Relaxed structures: Fm-3m Pt(110) on Pm-3m PrHg(110)

2 cells of Pt(110) on 1 of PrHg(110), with [001] along [001]; the film is strained by −2.8% and −2.8% in the plane and +5.3% along its normal. The learned potential PET-MAD placed the film on the substrate, for up to three pairs of terminations. DFT then relaxed up to 6 Å on each side of the interface, with the rest of the substrate held and the rest of the film rigid, and the same atoms of each slab alone.

The interface (Hg5Pr5Pt18), relaxed in r2SCAN+rVV10:
28
Lattice="3.8251 0 0 0 5.4096 0 0 0 38.4" pbc="T T F"
Pr 3.822 5.393 6.697
Hg 1.91 2.689 6.887
Hg 1.92 0.001 9.372
Pr 0.002 2.701 9.612
Pr 0 0 12.328
Hg 1.913 2.705 12.328
Pr 0.008 2.732 15.037
Hg 1.92 0.028 15.097
Hg 1.924 2.827 17.59
Pr 0.015 0.12 18.221
Pt 1.929 1.498 20.017
Pt 1.929 4.176 20.013
Pt 0.017 0.135 21.417
Pt 0.017 2.84 21.464
Pt 1.93 1.486 22.913
Pt 1.93 4.199 22.913
Pt 0.017 0.14 24.377
Pt 0.017 2.845 24.387
Pt 1.93 1.494 25.846
Pt 1.93 4.199 25.846
Pt 0.016 0.141 27.3
Pt 0.016 2.846 27.3
Pt 1.929 1.493 28.778
Pt 1.929 4.198 28.778
Pt 0.019 0.138 30.295
Pt 0.019 2.843 30.295
Pt 1.932 1.489 31.603
Pt 1.932 4.194 31.603

The strained slab of Fm-3m Pt(110) alone (Pt18), relaxed in r2SCAN+rVV10:
18
Lattice="3.8251 0 0 0 5.4096 0 0 0 25.6" pbc="T T F"
Pt 1.937 1.508 7.111
Pt 1.937 4.213 7.111
Pt 0.024 0.156 8.414
Pt 0.024 2.86 8.414
Pt 1.937 1.509 9.913
Pt 1.937 4.213 9.913
Pt 0.024 0.157 11.359
Pt 0.024 2.862 11.359
Pt 1.936 1.51 12.803
Pt 1.936 4.215 12.803
Pt 0.023 0.157 14.257
Pt 0.023 2.862 14.257
Pt 1.935 1.509 15.735
Pt 1.935 4.213 15.735
Pt 0.025 0.154 17.252
Pt 0.025 2.858 17.252
Pt 1.938 1.505 18.56
Pt 1.938 4.21 18.56
